Relaxed structures from a DFT study of an O vacancy near the interface of Al2O3 on Ge(001)

They can include metastable forms and reference structures, such as a clean host or a free molecule. Learned potentials proposed many of the starting structures, and made any amorphous part.

A periodic cell (Al52Ge96H4O89, charge +1, net moment 1 μB), relaxed in HSE06:
241
Lattice="11.3521 0 0 0 11.3521 0 0.9681 0.4424 29.8057" pbc="T T T"
O 8.519 8.756 0.075
Ge 4.999 10.585 0.419
Ge 2.045 1.966 0.512
Ge 4.38 4.246 0.48
Ge 7.449 1.444 0.662
Ge 10.586 4.908 0.726
Ge 1.068 6.569 0.808
Ge 7.457 7.463 0.823
Ge 9.865 9.724 0.864
Ge 3.337 0.337 1.886
Ge 5.959 2.956 1.908
Ge 0.289 3.061 1.904
Ge 3.066 5.763 1.95
Ge 5.824 8.822 1.965
Ge 8.838 5.878 2.096
Ge 0.226 8.497 2.068
Ge 8.759 0.096 2.161
Ge 1.737 10.154 3.206
Ge 4.451 7.288 3.316
Ge 10.265 1.589 3.363
Ge 7.321 4.437 3.353
Ge 4.617 1.625 3.49
Ge 1.743 4.336 3.453
Ge 7.321 10.037 3.522
Ge 10.172 7.259 3.615
Ge 3.066 8.719 4.743
Ge 0.341 0.173 4.752
Ge 8.784 3.008 4.76
Ge 5.917 5.889 4.757
Ge 5.966 0.163 4.894
Ge 3.145 2.98 4.892
Ge 0.3 5.778 4.858
Ge 8.754 8.686 4.957
Ge 10.194 4.394 6.235
Ge 4.542 4.47 6.234
Ge 1.68 7.286 6.218
Ge 4.495 10.09 6.223
Ge 10.233 10.154 6.229
Ge 1.706 1.558 6.262
Ge 7.399 1.604 6.251
Ge 7.318 7.239 6.278
Ge 5.958 3.034 7.64
Ge 8.78 5.823 7.645
Ge 3.113 5.878 7.642
Ge 0.256 8.698 7.641
Ge 3.115 0.146 7.667
Ge 8.815 0.195 7.672
Ge 0.261 2.992 7.651
Ge 5.908 8.689 7.657
Ge 4.533 1.596 9.059
Ge 10.214 1.605 9.099
Ge 1.686 4.443 9.054
Ge 7.381 4.421 9.071
Ge 4.506 7.285 9.082
Ge 10.177 7.275 9.059
Ge 1.682 10.099 9.062
Ge 7.349 10.113 9.06
Ge 5.961 5.865 10.442
Ge 5.953 0.198 10.498
Ge 11.652 0.188 10.475
Ge 3.083 2.991 10.476
Ge 8.778 3.01 10.501
Ge 11.624 5.88 10.475
Ge 3.073 8.69 10.486
Ge 8.751 8.687 10.489
Ge 4.537 4.449 11.81
Ge 10.203 10.142 11.837
Ge 7.378 1.603 11.945
Ge 10.231 4.425 11.874
Ge 1.651 7.321 11.937
Ge 7.313 7.264 11.927
Ge 4.469 10.132 11.871
Ge 1.682 1.576 11.96
Ge 3.129 5.843 13.225
Ge 8.885 0.207 13.323
Ge 5.911 3.067 13.285
Ge 8.815 5.833 13.279
Ge 5.842 8.716 13.295
Ge 11.591 8.819 13.336
Ge 11.549 2.972 13.364
Ge 3.069 11.465 13.398
Ge 1.776 4.389 14.63
Ge 7.356 10.128 14.585
Ge 4.606 1.533 14.698
Ge 7.467 4.35 14.717
Ge 4.397 7.284 14.732
Ge 10.157 7.349 14.668
Ge 10.244 1.559 14.924
Ge 1.45 10.313 14.929
Ge 11.734 5.953 15.846
Ge 6.401 0.503 15.942
Ge 6.206 6.076 15.922
Ge 8.526 8.596 16.035
Ge 3.09 2.863 16.081
Ge 2.668 8.48 16.16
Ge 7.879 2.478 16.384
O 7.346 7.305 16.63
Ge 11.762 0.568 16.831
O 1.414 7.138 16.894
H 11.021 5.241 17.017
O 1.748 2.043 17.067
H 5.914 11.519 17.339
O 6.403 3.117 17.358
O 3.49 9.184 17.498
O 9.086 9.402 17.462
O 3.621 3.563 17.631
O 5.725 5.824 17.652
O 8.725 2.291 18.034
O 6.405 9.173 18.231
Al 5.262 4.199 18.369
Al 6.438 7.337 18.461
Al 1.873 3.162 18.573
Al 0.99 6.668 18.618
Al 4.696 9.201 18.709
O 1.702 5.043 18.84
Al 7.076 2.37 18.975
O 11.441 3.013 19.024
Al 8.239 9.313 18.999
O 5.82 1.22 19.188
O 7.958 7.476 19.34
O 10.708 6.108 19.354
Al 9.881 2.179 19.543
O 4.971 7.672 19.544
O 1.409 8.031 19.534
O 6.631 3.915 19.692
O 4.404 4.736 19.808
O 10.008 8.879 19.989
O 4.429 10.394 19.972
Al 11.239 4.505 20.088
Al 9.498 7.185 20.109
O 7.716 10.607 20.07
Al 6.027 11.261 20.224
O 8.135 1.851 20.345
O 2.499 3.012 20.25
Al 2.768 4.895 20.362
Al 11.697 8.918 20.537
O 10.282 0.652 20.558
O 9.794 3.688 20.707
O 1.31 10.447 20.945
Al 5.667 4.39 21.11
O 3.14 6.436 21.235
Al 3.113 10.412 21.177
O 1.068 5.037 21.303
Al 4.636 7.46 21.289
Al 8.543 11.628 21.371
Al 8.436 3.065 21.626
O 5.801 6.1 21.604
Al 11.604 0.413 21.694
O 8.944 6.856 21.777
Al 2.752 2.362 21.887
O 11.515 7.685 21.904
O 3.464 0.622 22.026
Al 1.599 6.584 22.034
O 3.561 8.917 22.038
O 6.29 11.509 21.984
O 4.593 3.284 22.054
O 6.339 8.459 22.078
O 0.997 1.858 22.318
O 7.296 4.179 22.315
Al 7.191 6.927 22.253
O 8.831 1.622 22.586
O 8.515 10.302 22.688
Al 10.182 7.156 23.03
Al 4.938 0.577 23.064
Al 6.787 9.816 23.122
O 11.249 10.885 23.199
O 2.6 3.224 23.497
O 1.892 6.585 23.693
Al 4.329 3.441 23.805
Al 3.88 9.03 23.8
O 5.137 10.341 23.839
O 7.469 6.421 23.919
Al 9.751 10.239 24.013
Al 0.92 2.665 24.06
Al 7.146 4.566 24.074
O 10.475 5.795 24.165
O 10.003 8.448 24.183
O 4.847 1.804 24.308
Al 8.881 1.817 24.304
O 10.316 2.876 24.39
O 4.516 7.574 24.382
O 7.387 2.75 24.541
O 5.339 4.759 24.503
O 2.6 10 24.639
Al 1.052 10.895 24.593
Al 0.829 5.893 24.765
O 7.157 9.089 24.836
O 9.024 11.55 25.007
O 1.33 1.217 25.065
O 0.865 4.202 25.193
Al 9.988 4.382 25.356
Al 4.921 6.309 25.444
Al 7.67 7.433 25.364
O 8.206 4.694 25.623
O 11.212 10.047 25.599
Al 10.724 8.24 25.962
Al 5.191 1.453 26.059
O 12.024 6.973 26.15
O 6.587 11.707 26.176
Al 7.33 3.232 26.294
Al 6.435 9.951 26.271
O 9.059 7.621 26.413
Al 3.251 10.144 26.376
O 3.728 0.576 26.464
O 6.37 6.839 26.457
O 2.758 3.091 26.686
O 3.774 5.864 26.715
Al 8.396 11.658 26.738
Al 2.13 1.433 26.787
O 5.695 2.962 26.795
O 8.539 2.13 26.852
O 4.884 9.588 26.93
Al 0.91 3.82 26.975
O 10.454 4.043 27.03
O 2.767 8.499 26.957
O 1.693 10.96 27.222
Al 2.151 6.834 27.276
O 7.922 9.942 27.321
O 11.929 2.151 27.495
Al 11.261 10.562 27.454
Al 3.443 4.356 27.631
O 9.976 11.729 27.59
O 10.713 8.893 27.667
Al 10.134 2.267 27.756
O 1.765 5.092 27.861
Al 8.984 8.652 27.952
Al 6.406 6.81 28.271
Al 3.889 8.604 28.426
O 6.227 5.187 28.878
O 8.005 7.449 28.903
H 5.529 10.535 28.872
O 2.597 1.354 28.986
O 2.559 7.321 28.972
O 5.264 7.791 29.042
Al 2.136 11.03 28.993
H 10.968 5.079 29.159
O 11.774 10.783 29.3
O 9.562 2.614 29.396
O 3.943 3.776 29.37
O 3.306 9.917 29.435
O 7.283 0.769 29.668

A periodic cell (Al52Ge96H4O89), relaxed in HSE06:
241
Lattice="11.3521 0 0 0 11.3521 0 0.9681 0.4424 29.8057" pbc="T T T"
O 8.523 8.781 0.078
Ge 5.008 10.593 0.436
Ge 2.058 1.975 0.516
Ge 4.389 4.253 0.48
Ge 7.474 1.443 0.685
Ge 10.59 4.907 0.73
Ge 1.072 6.57 0.806
Ge 7.466 7.483 0.819
Ge 9.876 9.74 0.865
Ge 3.344 0.343 1.898
Ge 5.97 2.961 1.91
Ge 0.293 3.06 1.908
Ge 3.07 5.763 1.951
Ge 5.829 8.824 1.977
Ge 8.841 5.886 2.093
Ge 0.234 8.502 2.066
Ge 8.767 0.09 2.188
Ge 1.743 10.153 3.214
Ge 4.456 7.284 3.323
Ge 10.275 1.587 3.376
Ge 7.327 4.442 3.359
Ge 4.628 1.628 3.498
Ge 1.747 4.335 3.456
Ge 7.327 10.029 3.539
Ge 10.178 7.262 3.615
Ge 0.348 0.168 4.765
Ge 8.789 3.006 4.768
Ge 5.918 5.886 4.767
Ge 3.07 8.713 4.752
Ge 5.972 0.162 4.905
Ge 3.148 2.977 4.897
Ge 0.303 5.776 4.863
Ge 8.759 8.677 4.969
Ge 10.199 4.389 6.243
Ge 4.54 4.466 6.243
Ge 1.683 7.279 6.229
Ge 4.501 10.085 6.232
Ge 10.237 10.146 6.239
Ge 1.714 1.552 6.274
Ge 7.404 1.602 6.266
Ge 7.322 7.231 6.292
Ge 3.12 0.136 7.678
Ge 8.819 0.186 7.685
Ge 0.263 2.982 7.662
Ge 5.954 3.03 7.65
Ge 8.78 5.808 7.655
Ge 3.11 5.868 7.658
Ge 0.257 8.687 7.652
Ge 5.912 8.684 7.669
Ge 4.538 1.586 9.072
Ge 10.218 1.595 9.116
Ge 1.683 4.426 9.075
Ge 7.374 4.414 9.085
Ge 4.508 7.278 9.091
Ge 10.178 7.256 9.068
Ge 1.683 10.089 9.071
Ge 7.357 10.102 9.078
Ge 5.966 0.195 10.512
Ge 11.656 0.171 10.489
Ge 3.082 2.968 10.494
Ge 8.763 2.993 10.509
Ge 5.962 5.867 10.459
Ge 11.612 5.857 10.494
Ge 3.072 8.679 10.492
Ge 8.751 8.656 10.5
Ge 4.545 4.428 11.816
Ge 10.205 10.108 11.836
Ge 10.185 4.42 11.89
Ge 1.648 7.305 11.94
Ge 4.474 10.128 11.868
Ge 1.681 1.558 11.988
Ge 7.388 1.588 11.981
Ge 7.318 7.252 11.964
Ge 3.127 5.821 13.213
Ge 11.51 2.95 13.343
Ge 5.919 3.072 13.309
Ge 8.759 5.78 13.339
Ge 5.847 8.734 13.302
Ge 11.597 8.796 13.342
Ge 8.889 11.496 13.325
Ge 3.096 11.443 13.417
Ge 1.715 4.383 14.583
Ge 7.316 10.161 14.643
Ge 4.624 1.538 14.72
Ge 4.417 7.26 14.705
Ge 10.137 7.335 14.663
Ge 7.452 4.271 14.841
Ge 10.311 1.449 14.914
Ge 1.508 10.239 14.944
Ge 11.715 5.946 15.853
Ge 6.203 6.067 15.899
Ge 6.502 0.665 15.979
Ge 2.974 2.814 15.997
Ge 8.509 8.586 16.038
Ge 8.372 2.344 16.148
Ge 2.704 8.423 16.141
O 7.361 7.263 16.638
Ge 11.789 0.437 16.777
O 1.422 7.107 16.892
O 1.718 1.972 17.047
H 11.019 5.216 17.023
H 6.072 0.33 17.401
O 6.238 3.286 17.51
O 3.425 3.651 17.515
O 3.493 9.161 17.482
O 9.085 9.376 17.468
O 5.566 5.922 17.597
O 8.761 2.418 17.916
Al 4.998 4.275 18.151
O 6.393 9.161 18.191
Al 6.414 7.338 18.441
Al 1.839 3.155 18.543
Al 1.004 6.654 18.631
Al 4.693 9.206 18.697
Al 7.04 2.445 18.867
O 1.738 5.051 18.857
O 11.45 3.017 19.01
Al 8.211 9.29 18.99
O 5.813 1.251 19.196
O 7.94 7.456 19.328
O 10.717 6.1 19.365
Al 9.89 2.172 19.503
O 1.423 8.021 19.538
O 4.97 7.688 19.552
O 4.511 4.649 19.769
O 10.013 8.851 20
O 4.424 10.404 19.952
O 8.224 1.709 20.116
O 6.965 3.763 20.093
Al 11.216 4.486 20.108
Al 9.482 7.166 20.105
O 7.682 10.55 20.083
O 2.531 2.99 20.211
Al 6.026 11.286 20.214
Al 2.828 4.849 20.342
Al 11.702 8.889 20.547
O 10.338 0.631 20.556
O 9.757 3.669 20.65
O 1.327 10.416 20.955
Al 5.708 4.385 21.149
O 3.165 6.394 21.213
Al 3.125 10.407 21.169
Al 8.192 3.152 21.344
O 1.082 4.985 21.305
Al 4.648 7.468 21.293
Al 8.591 11.65 21.28
O 5.79 6.103 21.595
Al 11.641 0.394 21.686
O 8.938 6.853 21.783
Al 2.747 2.372 21.879
O 11.539 7.653 21.917
O 3.445 0.623 22.028
Al 1.616 6.527 22.025
O 3.573 8.91 22.036
O 6.226 11.471 21.983
O 4.551 3.337 22.058
O 6.342 8.438 22.104
O 1.002 1.857 22.302
Al 7.187 6.888 22.284
O 8.624 1.718 22.433
O 7.317 4.259 22.436
O 8.521 10.35 22.658
Al 10.179 7.16 23.028
Al 4.908 0.572 23.077
Al 6.783 9.85 23.079
O 11.25 10.895 23.196
O 2.578 3.225 23.502
O 1.921 6.52 23.685
Al 4.306 3.47 23.812
Al 3.881 9.036 23.8
O 5.125 10.346 23.867
Al 0.894 2.662 24.038
O 7.454 6.448 23.967
Al 9.731 10.269 23.993
Al 8.822 1.858 24.136
Al 7.151 4.579 24.144
O 10.468 5.809 24.174
O 10 8.471 24.169
O 4.833 1.828 24.295
O 10.291 2.864 24.337
O 4.504 7.588 24.405
O 5.323 4.773 24.535
O 7.37 2.743 24.613
O 2.592 10 24.638
Al 1.045 10.899 24.588
Al 0.822 5.89 24.761
O 7.169 9.139 24.825
O 9.015 11.628 24.952
O 1.316 1.221 25.059
O 0.823 4.194 25.191
Al 9.991 4.357 25.342
Al 7.661 7.489 25.369
Al 4.927 6.324 25.457
O 11.207 10.058 25.597
O 8.216 4.688 25.668
Al 5.185 1.487 26.045
Al 10.723 8.255 25.952
O 12.033 6.989 26.138
O 6.579 0.39 26.162
Al 7.328 3.23 26.349
Al 6.432 9.992 26.256
O 3.727 0.589 26.445
O 9.056 7.657 26.411
Al 3.259 10.153 26.369
O 6.37 6.878 26.472
O 2.756 3.097 26.661
O 3.786 5.876 26.733
Al 8.399 11.709 26.701
Al 2.127 1.438 26.763
O 5.661 2.994 26.812
O 4.893 9.613 26.944
O 8.477 2.143 27.02
Al 0.909 3.814 26.973
O 10.45 4.013 27.027
O 2.78 8.506 26.958
O 1.702 10.965 27.22
Al 2.161 6.838 27.271
O 7.928 9.985 27.302
Al 11.269 10.572 27.441
O 11.948 2.151 27.515
O 9.995 11.744 27.541
Al 3.46 4.348 27.613
O 10.719 8.906 27.667
Al 10.14 2.264 27.782
O 1.771 5.091 27.847
Al 8.983 8.691 27.94
Al 6.407 6.836 28.279
Al 3.89 8.618 28.43
O 6.253 5.211 28.895
O 8.005 7.489 28.899
H 5.532 10.55 28.888
O 2.622 1.359 28.995
O 2.554 7.328 28.97
Al 2.138 11.044 28.991
O 5.258 7.802 29.061
H 10.98 5.078 29.159
O 11.773 10.807 29.297
O 3.953 3.784 29.367
O 3.296 9.922 29.444
O 9.648 2.58 29.462
O 7.299 0.771 29.701

A periodic cell (Al52Ge96H4O90), relaxed in r2SCAN:
242
Lattice="11.3521 0 0 0 11.3521 0 0.9681 0.4424 29.8057" pbc="T T T"
O 8.515 8.766 0.067
Ge 4.999 10.597 0.402
Ge 2.048 1.968 0.498
Ge 4.389 4.242 0.473
Ge 7.477 1.432 0.682
Ge 10.563 4.891 0.698
Ge 1.05 6.546 0.794
Ge 7.445 7.467 0.82
Ge 9.873 9.727 0.863
Ge 3.329 0.332 1.878
Ge 5.96 2.943 1.9
Ge 0.26 3.039 1.877
Ge 3.051 5.745 1.935
Ge 5.796 8.813 1.95
Ge 8.822 5.864 2.08
Ge 0.218 8.475 2.058
Ge 8.747 0.064 2.184
Ge 1.719 10.131 3.2
Ge 4.43 7.268 3.308
Ge 10.248 1.567 3.366
Ge 1.719 4.312 3.432
Ge 7.306 4.425 3.35
Ge 4.606 1.613 3.481
Ge 7.293 10.009 3.522
Ge 10.155 7.241 3.601
Ge 3.04 8.69 4.741
Ge 0.315 0.138 4.753
Ge 8.757 2.983 4.761
Ge 0.273 5.749 4.845
Ge 5.888 5.863 4.756
Ge 5.938 0.139 4.89
Ge 3.116 2.956 4.876
Ge 8.727 8.652 4.946
Ge 1.686 1.523 6.245
Ge 4.504 4.44 6.232
Ge 10.17 4.366 6.228
Ge 1.649 7.249 6.216
Ge 4.467 10.063 6.218
Ge 10.192 10.112 6.236
Ge 7.363 1.576 6.255
Ge 7.298 7.21 6.271
Ge 11.58 2.941 7.627
Ge 5.909 2.997 7.647
Ge 3.072 5.838 7.649
Ge 8.746 5.786 7.639
Ge 11.567 8.645 7.645
Ge 5.882 8.657 7.641
Ge 8.767 0.157 7.677
Ge 3.077 11.463 7.659
Ge 1.644 4.368 9.045
Ge 1.631 10.07 9.045
Ge 4.481 1.552 9.072
Ge 10.175 1.571 9.084
Ge 7.333 4.399 9.061
Ge 10.142 7.207 9.081
Ge 4.481 7.261 9.062
Ge 7.293 10.076 9.077
Ge 5.909 5.835 10.438
Ge 3.044 8.671 10.442
Ge 5.883 0.155 10.528
Ge 3.021 2.927 10.5
Ge 8.726 2.974 10.469
Ge 11.576 5.757 10.483
Ge 8.703 8.635 10.486
Ge 11.595 11.498 10.465
Ge 4.499 4.392 11.797
Ge 1.671 7.221 11.83
Ge 10.153 10.093 11.828
Ge 7.337 1.587 11.924
Ge 10.157 4.312 11.924
Ge 7.265 7.225 11.933
Ge 4.363 10.107 11.916
Ge 1.594 1.508 11.998
Ge 3.096 5.785 13.203
Ge 11.592 8.666 13.17
Ge 5.864 3.028 13.275
Ge 8.738 5.757 13.286
Ge 5.762 8.68 13.285
Ge 8.804 11.511 13.295
Ge 11.439 2.814 13.452
Ge 2.962 11.446 13.494
Ge 1.639 4.368 14.539
Ge 10.152 7.316 14.555
Ge 7.186 10.207 14.556
Ge 4.482 1.609 14.729
Ge 4.404 7.204 14.736
Ge 7.372 4.337 14.764
Ge 1.353 9.974 14.903
Ge 9.902 1.499 15.103
Ge 11.664 5.925 15.815
Ge 8.555 8.693 15.808
Ge 6.292 6.18 15.934
Ge 6.293 0.61 15.976
Ge 3.143 3.187 16.015
Ge 2.714 8.34 16.14
Ge 7.896 2.516 16.41
O 7.575 7.363 16.516
Ge 10.894 10.866 16.563
O 4.109 4.47 16.728
O 1.408 7.065 16.84
H 10.934 5.224 16.974
O 9.295 9.666 17.189
O 2.212 2.412 17.287
H 5.793 11.506 17.332
O 3.598 9.083 17.426
O 6.449 3.27 17.557
O 6.032 5.998 17.727
O 8.73 2.341 18.04
Al 5.223 4.447 18.069
O 6.567 9.214 18.124
O 11.696 10.799 18.088
Al 1.053 6.669 18.608
Al 6.692 7.448 18.556
Al 4.836 9.216 18.609
Al 1.679 3.199 18.702
O 1.871 5.063 18.744
Al 8.488 9.419 18.938
Al 7.063 2.428 19.036
O 11.335 3.103 19.089
O 5.808 1.273 19.229
O 10.79 6.153 19.346
O 8.268 7.631 19.29
O 1.368 8.201 19.306
O 5.148 7.748 19.548
Al 11.82 9.677 19.455
Al 9.843 2.198 19.611
O 4.544 4.644 19.669
O 10.147 9.138 19.788
O 4.505 10.396 19.882
O 7.77 10.595 20.048
O 6.972 3.813 20.145
O 2.544 3.028 20.237
Al 11.091 4.573 20.192
Al 6.089 11.271 20.194
O 8.185 1.739 20.271
Al 2.864 4.889 20.282
Al 9.842 7.423 20.32
O 10.318 0.673 20.607
O 1.426 10.676 20.699
O 9.703 3.711 20.784
Al 5.679 4.429 21.145
O 3.085 6.511 21.07
Al 3.174 10.495 21.069
O 1.117 4.972 21.228
Al 4.615 7.541 21.247
Al 8.582 11.658 21.371
Al 8.158 3.176 21.473
O 5.705 6.137 21.614
Al 11.68 0.421 21.668
O 11.208 7.358 21.711
O 8.802 6.976 21.791
Al 2.746 2.415 21.895
Al 1.475 6.603 21.879
O 3.493 0.675 22.003
O 3.558 8.995 21.98
O 6.276 11.474 21.974
O 4.518 3.41 22.054
O 6.276 8.479 22.128
O 1.001 1.893 22.323
Al 7.109 6.927 22.31
O 8.623 1.726 22.538
O 7.248 4.281 22.504
O 8.532 10.336 22.692
Al 10.062 7.104 23.049
Al 4.941 0.598 23.06
Al 6.785 9.859 23.112
O 11.299 10.883 23.162
O 2.582 3.246 23.53
O 1.754 6.673 23.554
Al 3.866 9.073 23.749
Al 4.303 3.503 23.823
O 5.125 10.379 23.869
O 7.418 6.467 23.996
Al 9.779 10.264 24.003
Al 0.896 2.688 24.062
Al 8.829 1.868 24.231
Al 7.124 4.604 24.212
O 10.397 5.786 24.224
O 10.026 8.456 24.174
O 4.866 1.86 24.28
O 10.289 2.884 24.416
O 4.449 7.611 24.383
O 5.301 4.8 24.572
O 2.597 10.014 24.63
Al 1.062 10.914 24.572
O 7.374 2.771 24.688
Al 12.148 5.922 24.703
O 7.157 9.147 24.849
O 9.033 11.614 24.991
O 1.317 1.233 25.067
O 0.861 4.238 25.186
Al 9.954 4.392 25.396
Al 7.658 7.502 25.396
Al 4.909 6.371 25.454
O 11.212 10.075 25.584
O 8.179 4.732 25.751
Al 10.737 8.255 25.944
Al 5.189 1.501 26.039
O 12.043 6.983 26.121
O 6.585 0.404 26.186
Al 6.436 10.002 26.286
O 3.739 0.587 26.422
Al 7.313 3.257 26.427
O 9.065 7.66 26.422
Al 3.269 10.148 26.356
O 6.347 6.916 26.483
O 2.773 3.099 26.638
O 3.784 5.892 26.73
Al 8.405 11.712 26.741
Al 2.143 1.441 26.768
O 5.63 3.01 26.85
Al 0.93 3.834 26.964
O 2.783 8.506 26.953
O 4.896 9.614 26.972
O 8.48 2.157 27.063
O 10.466 4.037 27.058
O 1.714 10.962 27.223
Al 2.159 6.83 27.263
O 7.934 9.986 27.331
Al 11.281 10.578 27.436
O 11.964 2.167 27.518
Al 3.502 4.337 27.592
O 10.009 11.753 27.566
O 10.74 8.91 27.664
Al 10.161 2.276 27.803
O 1.798 5.084 27.863
Al 9 8.688 27.956
Al 6.396 6.837 28.285
Al 3.883 8.616 28.439
H 5.53 10.57 28.846
O 6.245 5.195 28.871
O 8.001 7.474 28.892
O 2.652 1.352 28.957
O 2.531 7.343 28.965
Al 2.146 11.038 28.994
H 10.95 5.08 29.126
O 5.243 7.788 29.087
O 11.779 10.815 29.307
O 3.959 3.772 29.358
O 9.675 2.586 29.491
O 3.301 9.917 29.47
O 7.312 0.763 29.66
